Relaxed surfaces of ThIr2Al3 (P6/mmm)

Miller indices refer to the conventional cell with roughly a = 5.4 Å, c = 4.1 Å. A slab's termination, or an adsorbate's site, needn't be the most stable one. Unless it was free, the lattice is the bulk crystal's, which may come from another functional.

A (10-10) slab (6 Al, 4 Ir and 2 Th atoms), relaxed in RPBE with the first 6 atoms held:
12
Lattice="4.2435 0 0 0 5.4575 0 0 0 23.4973" pbc="T T F"
Al 2.122 2.729 6.55
Th 0 0 6.794
Ir 0 2.729 8.121
Al 2.122 1.364 8.923
Al 2.122 4.093 8.923
Ir 0 0 9.711
Th 0 2.729 11.213
Al 2.122 0 11.365
Ir 0 0 13.106
Al 2.122 1.348 13.818
Al 2.122 4.109 13.818
Ir 0 2.729 13.9

A (10-10) slab (6 Al, 4 Ir and 2 Th atoms), relaxed in RPBE with the first 6 atoms held:
12
Lattice="4.2435 0 0 0 5.4575 0 0 0 23.4973" pbc="T T F"
Ir 0 2.729 7.048
Al 2.122 1.344 7.192
Al 2.122 4.114 7.192
Ir 0 0 7.896
Al 2.122 0 9.711
Th 0 2.729 9.711
Ir 0 0 11.36
Al 2.122 1.38 12.057
Al 2.122 4.078 12.057
Ir 0 2.729 12.902
Th 0 0 14.225
Al 2.122 2.729 14.454
